Relaxed structures from a DFT study of Al on Mo's site at the 1/2⟨111⟩ edge dislocation in Mo (Im-3m)

They can include metastable forms and reference structures, such as a clean host or a free molecule. Learned potentials proposed many of the starting structures, and made any amorphous part.

The defect in the dipole's cell (AlMo608), relaxed in PBEsol with the first 428 atoms held:
609
Lattice="39.4671 0 0 0.48 30.9928 -2.5555 0 0 7.6665" pbc="T T T"
Mo 0.737 15.525 -1.279
Mo 19.166 15.548 -1.276
Mo 3.352 15.666 -1.283
Mo 16.553 15.688 -1.271
Mo 5.978 15.79 -1.285
Mo 13.926 15.808 -1.269
Mo 8.623 15.868 -1.281
Mo 11.278 15.875 -1.274
Mo 3.249 20.169 -1.292
Mo 16.651 20.191 -1.264
Mo 5.921 20.255 -1.288
Mo 8.605 20.305 -1.281
Mo 11.294 20.31 -1.274
Mo 13.979 20.27 -1.267
Mo 3.116 24.606 -1.279
Mo 16.776 24.633 -1.279
Mo 5.853 24.684 -1.278
Mo 8.585 24.732 -1.278
Mo 11.314 24.739 -1.277
Mo 14.043 24.704 -1.277
Mo 39.632 28.833 -1.274
Mo 19.711 28.874 -1.284
Mo 2.982 28.958 -1.275
Mo 16.897 29.002 -1.282
Mo 5.782 29.067 -1.276
Mo 8.563 29.141 -1.276
Mo 14.105 29.103 -1.283
Mo 11.332 29.156 -1.281
Mo 7.921 9.15 -0.061
Mo 0.536 0.027 -0.001
Mo 17.433 0.123 -0.001
Mo 3.369 0.162 -0.002
Mo 6.193 0.287 -0.003
Mo 14.602 0.259 -0.001
Mo 8.998 0.365 -0.001
Mo 11.792 0.355 -0.001
Mo 26 4.092 0.002
Mo 28.751 4.053 -0.001
Mo 31.499 4.063 -0.003
Mo 34.255 4.121 -0.004
Mo 23.237 4.174 0.003
Mo 37.024 4.211 -0.005
Mo 0.342 4.321 -0.009
Mo 20.457 4.281 0.006
Mo 3.151 4.448 -0.015
Mo 17.654 4.41 0.012
Mo 6.005 4.602 -0.018
Mo 14.806 4.567 0.015
Mo 11.882 4.737 0
Mo 8.942 4.756 -0.001
Mo 26.061 8.509 -0.007
Mo 28.769 8.474 -0.003
Mo 31.477 8.481 0.001
Mo 34.185 8.527 0.005
Mo 23.36 8.578 -0.009
Mo 36.887 8.604 0.007
Mo 20.668 8.673 -0.008
Mo 39.581 8.703 0.005
Mo 2.783 8.817 0
Mo 17.996 8.785 -0.003
Mo 15.368 8.926 0.015
Mo 5.402 8.957 -0.021
Mo 10.372 9.237 0.008
Mo 36.768 13.08 0.011
Mo 20.845 13.179 -0.012
Mo 39.395 13.207 0.009
Mo 2.541 13.349 0.006
Mo 18.233 13.32 -0.008
Mo 5.145 13.5 0.004
Mo 15.631 13.474 -0.004
Mo 7.76 13.626 0.002
Mo 13.021 13.609 -0.001
Mo 10.391 13.67 0
Mo 2.426 17.883 -0.013
Mo 18.353 17.864 0.012
Mo 5.066 17.995 -0.012
Mo 15.719 17.981 0.014
Mo 7.724 18.072 -0.007
Mo 10.396 18.096 0.002
Mo 13.065 18.064 0.01
Mo 2.286 22.367 -0.008
Mo 15.813 22.448 0.007
Mo 18.508 22.36 0.006
Mo 4.986 22.452 -0.007
Mo 7.693 22.509 -0.004
Mo 10.401 22.529 0.001
Mo 13.109 22.507 0.004
Mo 2.124 26.756 0.004
Mo 18.688 26.756 -0.007
Mo 4.898 26.854 0.002
Mo 7.657 26.924 0.001
Mo 10.407 26.95 0
Mo 13.156 26.926 -0.003
Mo 15.914 26.857 -0.004
Mo 35.763 30.797 -0.001
Mo 21.696 30.924 -0.001
Mo 38.594 30.931 -0.001
Mo 12.836 9.119 0.058
Mo 4.847 6.682 1.25
Mo 7.726 6.818 1.226
Mo 30.587 1.847 1.276
Mo 25.041 1.926 1.281
Mo 27.819 1.855 1.279
Mo 33.362 1.905 1.274
Mo 22.242 2.038 1.281
Mo 36.157 2.006 1.274
Mo 38.969 2.127 1.272
Mo 19.421 2.17 1.283
Mo 2.33 2.26 1.269
Mo 16.58 2.319 1.285
Mo 5.179 2.408 1.269
Mo 8.033 2.543 1.271
Mo 13.721 2.477 1.281
Mo 10.875 2.571 1.279
Mo 25.12 6.316 1.276
Mo 27.85 6.268 1.276
Mo 30.578 6.262 1.276
Mo 33.309 6.298 1.277
Mo 22.385 6.396 1.278
Mo 36.044 6.367 1.277
Mo 19.643 6.496 1.283
Mo 38.785 6.46 1.275
Mo 2.066 6.567 1.267
Mo 16.886 6.612 1.296
Mo 14.068 6.742 1.31
Mo 11.056 6.852 1.3
Mo 27.882 10.699 1.27
Mo 30.571 10.69 1.277
Mo 33.258 10.725 1.284
Mo 22.534 10.842 1.262
Mo 25.2 10.752 1.264
Mo 35.934 10.801 1.29
Mo 38.594 10.906 1.29
Mo 1.764 11.03 1.288
Mo 19.887 10.957 1.265
Mo 17.268 11.093 1.27
Mo 4.369 11.178 1.281
Mo 14.681 11.264 1.281
Mo 6.945 11.353 1.271
Mo 12.107 11.42 1.286
Mo 9.524 11.462 1.274
Mo 20.036 15.499 1.276
Mo 1.608 15.573 1.275
Mo 17.425 15.642 1.284
Mo 4.225 15.71 1.271
Mo 6.857 15.822 1.271
Mo 14.804 15.772 1.287
Mo 9.509 15.879 1.276
Mo 12.163 15.86 1.284
Mo 1.477 20.097 1.264
Mo 4.138 20.201 1.263
Mo 14.872 20.248 1.29
Mo 17.538 20.157 1.291
Mo 6.814 20.276 1.27
Mo 9.502 20.311 1.276
Mo 12.19 20.302 1.284
Mo 1.288 24.542 1.279
Mo 4.029 24.635 1.277
Mo 17.689 24.604 1.276
Mo 6.765 24.704 1.276
Mo 9.495 24.739 1.278
Mo 12.223 24.732 1.278
Mo 14.953 24.684 1.278
Mo 20.653 28.828 1.27
Mo 1.106 28.876 1.282
Mo 3.917 28.997 1.28
Mo 17.833 28.961 1.272
Mo 6.712 29.097 1.28
Mo 12.255 29.145 1.275
Mo 15.033 29.074 1.272
Mo 9.486 29.154 1.278
Mo 37.95 4.246 2.55
Mo 1.275 4.361 2.545
Mo 4.096 4.495 2.539
Mo 6.971 4.659 2.537
Mo 26.964 8.493 2.55
Mo 21.564 8.639 2.547
Mo 24.26 8.552 2.547
Mo 6.254 9.014 2.521
Mo 8.748 9.203 2.507
Mo 21.718 13.135 2.542
Mo 19.102 13.271 2.546
Mo 0.676 17.796 2.544
Mo 3.303 17.923 2.542
Mo 5.95 18.025 2.544
Mo 3.185 22.398 2.547
Mo 5.887 22.475 2.549
Mo 19.617 26.718 2.547
Mo 1.48 0.072 2.554
Mo 18.378 0.075 2.554
Mo 4.312 0.206 2.554
Mo 15.544 0.216 2.554
Mo 7.13 0.321 2.553
Mo 12.727 0.331 2.556
Mo 9.93 0.373 2.554
Mo 24.16 4.143 2.558
Mo 26.917 4.074 2.557
Mo 29.666 4.051 2.554
Mo 32.417 4.078 2.552
Mo 35.176 4.148 2.552
Mo 21.386 4.243 2.561
Mo 18.592 4.365 2.566
Mo 15.761 4.51 2.57
Mo 12.871 4.684 2.567
Mo 9.923 4.78 2.555
Mo 29.671 8.472 2.554
Mo 32.38 8.492 2.558
Mo 35.087 8.55 2.561
Mo 37.787 8.635 2.562
Mo 1.008 8.739 2.56
Mo 18.882 8.746 2.551
Mo 3.665 8.86 2.552
Mo 16.235 8.876 2.562
Mo 13.665 9.045 2.599
Mo 11.18 9.222 2.593
Mo 37.646 13.12 2.566
Mo 0.801 13.253 2.564
Mo 3.409 13.399 2.561
Mo 16.498 13.422 2.551
Mo 6.015 13.547 2.559
Mo 13.892 13.569 2.553
Mo 8.635 13.652 2.557
Mo 11.269 13.661 2.556
Mo 19.227 17.82 2.566
Mo 16.6 17.945 2.569
Mo 13.952 18.041 2.567
Mo 8.614 18.086 2.55
Mo 11.287 18.092 2.56
Mo 16.712 22.421 2.562
Mo 8.596 22.52 2.553
Mo 11.304 22.526 2.557
Mo 14.012 22.491 2.56
Mo 39.732 26.682 2.562
Mo 3.05 26.791 2.558
Mo 16.837 26.826 2.55
Mo 5.819 26.882 2.557
Mo 8.574 26.938 2.556
Mo 11.323 26.948 2.554
Mo 14.074 26.907 2.552
Mo 36.706 30.841 2.555
Mo 22.642 30.876 2.555
Mo 39.539 30.976 2.555
Mo 28.742 1.844 3.833
Mo 25.969 1.896 3.836
Mo 31.511 1.86 3.83
Mo 34.292 1.935 3.829
Mo 23.177 1.997 3.836
Mo 37.092 2.045 3.829
Mo 20.364 2.124 3.837
Mo 0.443 2.17 3.827
Mo 3.277 2.308 3.824
Mo 17.53 2.267 3.84
Mo 14.674 2.425 3.839
Mo 6.132 2.458 3.825
Mo 8.98 2.568 3.826
Mo 11.822 2.555 3.837
Mo 26.031 6.296 3.831
Mo 28.759 6.262 3.831
Mo 31.488 6.269 3.831
Mo 34.22 6.318 3.832
Mo 23.297 6.366 3.832
Mo 36.957 6.397 3.832
Mo 0.233 6.494 3.828
Mo 20.558 6.461 3.835
Mo 2.987 6.605 3.816
Mo 17.809 6.572 3.845
Mo 5.788 6.724 3.801
Mo 8.73 6.847 3.791
Mo 26.093 10.73 3.821
Mo 28.778 10.691 3.827
Mo 31.467 10.697 3.834
Mo 34.152 10.747 3.842
Mo 23.421 10.809 3.817
Mo 36.823 10.834 3.845
Mo 20.767 10.916 3.819
Mo 39.476 10.945 3.845
Mo 18.138 11.045 3.824
Mo 2.636 11.076 3.842
Mo 5.231 11.236 3.833
Mo 15.54 11.203 3.832
Mo 7.805 11.399 3.826
Mo 12.967 11.376 3.841
Mo 10.387 11.468 3.835
Mo 39.334 15.478 3.833
Mo 2.48 15.62 3.828
Mo 18.296 15.595 3.837
Mo 15.679 15.732 3.841
Mo 5.101 15.752 3.825
Mo 7.739 15.848 3.828
Mo 13.045 15.837 3.841
Mo 10.394 15.881 3.835
Mo 2.362 20.134 3.819
Mo 18.423 20.121 3.846
Mo 5.028 20.23 3.821
Mo 15.762 20.221 3.846
Mo 7.709 20.293 3.827
Mo 10.398 20.313 3.834
Mo 13.085 20.288 3.841
Mo 2.202 24.575 3.833
Mo 18.602 24.572 3.83
Mo 4.942 24.661 3.832
Mo 7.675 24.72 3.832
Mo 10.405 24.741 3.833
Mo 13.133 24.72 3.833
Mo 15.864 24.66 3.832
Mo 38.689 28.789 3.839
Mo 2.045 28.918 3.836
Mo 18.771 28.919 3.827
Mo 4.851 29.034 3.835
Mo 15.964 29.04 3.828
Mo 7.638 29.122 3.835
Mo 13.179 29.128 3.829
Mo 10.409 29.159 3.832
Mo 15.018 6.695 3.86
Mo 12.106 6.833 3.881
Mo 19.324 0.027 5.11
Mo 2.425 0.117 5.11
Mo 5.254 0.248 5.109
Mo 16.488 0.17 5.109
Mo 8.065 0.348 5.109
Mo 13.663 0.298 5.111
Mo 10.86 0.369 5.109
Mo 25.081 4.116 5.113
Mo 27.834 4.061 5.111
Mo 30.582 4.054 5.108
Mo 33.335 4.097 5.107
Mo 22.313 4.207 5.115
Mo 36.099 4.179 5.106
Mo 19.526 4.322 5.119
Mo 38.878 4.283 5.103
Mo 2.211 4.403 5.099
Mo 5.047 4.546 5.093
Mo 16.71 4.458 5.126
Mo 13.843 4.626 5.127
Mo 7.948 4.712 5.099
Mo 10.895 4.772 5.108
Mo 25.16 8.528 5.103
Mo 27.866 8.482 5.106
Mo 30.574 8.474 5.11
Mo 33.283 8.508 5.114
Mo 22.462 8.607 5.102
Mo 35.988 8.576 5.117
Mo 19.774 8.708 5.104
Mo 38.685 8.668 5.117
Mo 1.898 8.776 5.114
Mo 17.114 8.829 5.112
Mo 4.54 8.907 5.101
Mo 14.512 8.981 5.139
Mo 7.095 9.082 5.061
Mo 9.574 9.234 5.087
Mo 22.594 13.093 5.096
Mo 19.972 13.224 5.099
Mo 38.521 13.163 5.121
Mo 1.672 13.3 5.119
Mo 4.277 13.45 5.115
Mo 17.365 13.37 5.104
Mo 14.762 13.523 5.107
Mo 6.886 13.59 5.114
Mo 12.146 13.64 5.111
Mo 9.513 13.667 5.112
Mo 1.55 17.84 5.099
Mo 17.478 17.906 5.124
Mo 4.184 17.96 5.098
Mo 14.837 18.013 5.123
Mo 6.836 18.051 5.101
Mo 9.504 18.094 5.109
Mo 12.177 18.081 5.118
Mo 1.388 22.334 5.103
Mo 4.085 22.426 5.103
Mo 17.611 22.392 5.118
Mo 6.79 22.494 5.105
Mo 9.499 22.527 5.11
Mo 12.207 22.519 5.113
Mo 14.913 22.471 5.117
Mo 1.196 26.72 5.116
Mo 3.974 26.824 5.113
Mo 17.761 26.792 5.105
Mo 6.739 26.905 5.112
Mo 9.491 26.947 5.111
Mo 12.239 26.94 5.108
Mo 14.993 26.884 5.107
Mo 23.587 30.829 5.11
Mo 37.65 30.886 5.111
Mo 20.75 30.972 5.11
Mo 12.011 9.179 5.168
Mo 6.746 6.771 6.35
Mo 29.665 1.842 6.388
Mo 26.895 1.872 6.391
Mo 32.435 1.88 6.385
Mo 24.11 1.959 6.391
Mo 35.223 1.969 6.385
Mo 21.304 2.08 6.392
Mo 38.03 2.085 6.383
Mo 1.385 2.214 6.382
Mo 18.477 2.218 6.394
Mo 4.227 2.357 6.38
Mo 15.628 2.372 6.396
Mo 7.084 2.505 6.384
Mo 12.77 2.521 6.391
Mo 9.927 2.575 6.386
Mo 24.209 6.34 6.387
Mo 26.94 6.28 6.386
Mo 29.668 6.26 6.387
Mo 32.398 6.281 6.387
Mo 35.132 6.341 6.387
Mo 21.472 6.427 6.389
Mo 37.871 6.428 6.387
Mo 1.149 6.53 6.381
Mo 18.727 6.533 6.397
Mo 3.913 6.644 6.367
Mo 15.956 6.653 6.412
Mo 13.098 6.794 6.433
Mo 9.837 6.851 6.375
Mo 26.987 10.712 6.378
Mo 29.674 10.688 6.385
Mo 32.363 10.709 6.392
Mo 24.31 10.779 6.374
Mo 35.044 10.772 6.399
Mo 21.649 10.878 6.373
Mo 37.71 10.868 6.401
Mo 0.888 10.987 6.401
Mo 19.011 11 6.377
Mo 3.505 11.125 6.396
Mo 16.403 11.146 6.383
Mo 6.089 11.297 6.385
Mo 13.826 11.325 6.396
Mo 8.665 11.438 6.381
Mo 11.248 11.452 6.396
Mo 29.684 19.531 -1.281
Mo 27.101 19.624 -1.289
Mo 32.266 19.61 -1.27
Mo 24.533 19.796 -1.28
Mo 34.836 19.771 -1.278
Mo 37.432 19.929 -1.287
Mo 21.935 19.954 -1.272
Mo 0.594 20.058 -1.291
Mo 19.306 20.083 -1.266
Mo 27.991 24.162 -1.321
Mo 25.064 24.305 -1.31
Mo 22.268 24.426 -1.294
Mo 37.085 24.397 -1.262
Mo 19.516 24.538 -1.283
Mo 39.84 24.508 -1.275
Mo 28.259 28.441 -1.283
Mo 31.091 28.432 -1.273
Mo 33.941 28.544 -1.274
Mo 25.406 28.57 -1.284
Mo 22.548 28.73 -1.286
Mo 36.797 28.695 -1.271
Mo 31.338 24.151 -1.236
Mo 34.282 24.281 -1.246
Mo 26.404 21.949 -0.064
Mo 28.786 12.908 -0.005
Mo 31.458 12.918 0.002
Mo 26.121 12.96 -0.014
Mo 34.124 12.975 0.009
Mo 23.472 13.055 -0.015
Mo 28.8 17.338 -0.005
Mo 26.186 17.44 -0.001
Mo 31.434 17.355 -0.002
Mo 34.053 17.461 -0.004
Mo 23.575 17.575 0.001
Mo 36.66 17.606 -0.006
Mo 20.971 17.728 0.007
Mo 39.27 17.75 -0.011
Mo 28.872 21.774 -0.043
Mo 33.8 21.995 0.036
Mo 23.838 22.124 -0.01
Mo 36.399 22.145 0.007
Mo 21.191 22.254 0
Mo 39.065 22.263 -0.008
Mo 30.161 26.211 0.005
Mo 27.228 26.302 -0.011
Mo 33.104 26.349 0.012
Mo 24.319 26.486 -0.016
Mo 35.979 26.509 0.015
Mo 21.484 26.634 -0.013
Mo 38.8 26.642 0.008
Mo 30.145 30.626 -0.001
Mo 27.35 30.667 -0.002
Mo 32.943 30.681 0.001
Mo 24.533 30.781 -0.001
Mo 31.293 21.804 0.095
Mo 26.02 24.258 1.234
Mo 27.909 15.142 1.269
Mo 30.564 15.125 1.277
Mo 25.267 15.227 1.268
Mo 33.212 15.186 1.283
Mo 35.845 15.294 1.282
Mo 22.647 15.358 1.271
Mo 38.462 15.431 1.279
Mo 30.556 19.526 1.277
Mo 27.98 19.601 1.279
Mo 25.39 19.731 1.269
Mo 33.124 19.657 1.285
Mo 35.698 19.83 1.275
Mo 22.805 19.907 1.283
Mo 20.182 20.041 1.288
Mo 38.307 19.973 1.266
Mo 29.064 24.091 1.278
Mo 32.366 24.193 1.318
Mo 35.229 24.319 1.306
Mo 23.193 24.386 1.258
Mo 38.008 24.437 1.287
Mo 20.43 24.504 1.269
Mo 29.202 28.42 1.274
Mo 26.358 28.519 1.271
Mo 32.04 28.456 1.283
Mo 34.895 28.595 1.284
Mo 23.498 28.678 1.27
Mo 37.745 28.743 1.284
Mo 27.007 12.937 2.545
Mo 24.353 13.021 2.54
Mo 27.049 17.388 2.55
Mo 37.529 17.656 2.548
Al 29.688 21.721 2.546
Mo 27.208 21.894 2.478
Mo 24.703 22.069 2.532
Mo 0.487 22.298 2.55
Mo 25.278 26.428 2.538
Mo 22.423 26.588 2.541
Mo 29.677 12.907 2.552
Mo 32.348 12.931 2.561
Mo 35.005 13.01 2.566
Mo 29.68 17.325 2.553
Mo 32.313 17.376 2.556
Mo 24.442 17.528 2.555
Mo 34.923 17.508 2.552
Mo 21.839 17.679 2.561
Mo 32.167 21.875 2.632
Mo 34.666 22.044 2.579
Mo 22.071 22.215 2.555
Mo 37.293 22.188 2.554
Mo 19.408 22.326 2.56
Mo 28.2 26.249 2.551
Mo 31.137 26.236 2.556
Mo 34.066 26.401 2.573
Mo 36.923 26.555 2.568
Mo 28.283 30.642 2.554
Mo 31.075 30.634 2.556
Mo 25.474 30.737 2.555
Mo 33.88 30.714 2.556
Mo 28.794 15.128 3.828
Mo 31.449 15.136 3.836
Mo 26.148 15.196 3.823
Mo 34.094 15.215 3.839
Mo 23.519 15.31 3.825
Mo 36.719 15.339 3.837
Mo 20.906 15.452 3.83
Mo 28.811 19.532 3.829
Mo 31.386 19.589 3.828
Mo 26.243 19.677 3.822
Mo 33.978 19.709 3.839
Mo 23.67 19.855 3.834
Mo 36.562 19.881 3.826
Mo 21.06 19.998 3.842
Mo 39.185 20.016 3.821
Mo 30.241 24.092 3.824
Mo 26.975 24.209 3.795
Mo 24.12 24.344 3.805
Mo 21.346 24.467 3.823
Mo 38.925 24.474 3.84
Mo 30.147 28.417 3.835
Mo 27.31 28.472 3.827
Mo 32.989 28.497 3.838
Mo 24.451 28.625 3.825
Mo 35.847 28.645 3.84
Mo 21.6 28.78 3.826
Mo 33.32 24.236 3.878
Mo 36.159 24.359 3.853
Mo 28.081 21.817 5.011
Mo 27.896 12.922 5.103
Mo 30.567 12.906 5.11
Mo 25.234 12.984 5.096
Mo 33.235 12.952 5.119
Mo 35.888 13.043 5.122
Mo 30.562 17.335 5.11
Mo 27.927 17.363 5.107
Mo 33.177 17.425 5.107
Mo 25.311 17.478 5.11
Mo 22.708 17.629 5.114
Mo 35.792 17.555 5.106
Mo 38.398 17.704 5.102
Mo 20.1 17.774 5.12
Mo 30.504 21.771 5.139
Mo 25.569 22.019 5.077
Mo 35.528 22.098 5.12
Mo 22.964 22.172 5.103
Mo 38.172 22.227 5.11
Mo 20.297 22.29 5.117
Mo 29.18 26.217 5.105
Mo 32.111 26.283 5.119
Mo 26.238 26.372 5.097
Mo 23.368 26.54 5.095
Mo 35.026 26.456 5.126
Mo 37.864 26.6 5.122
Mo 20.549 26.677 5.101
Mo 29.213 30.629 5.111
Mo 26.413 30.7 5.109
Mo 32.007 30.653 5.111
Mo 34.82 30.754 5.111
Mo 32.97 21.923 5.179
Mo 29.679 15.127 6.386
Mo 27.024 15.159 6.381
Mo 32.335 15.151 6.391
Mo 24.393 15.269 6.379
Mo 34.969 15.254 6.394
Mo 21.776 15.403 6.383
Mo 37.591 15.384 6.391
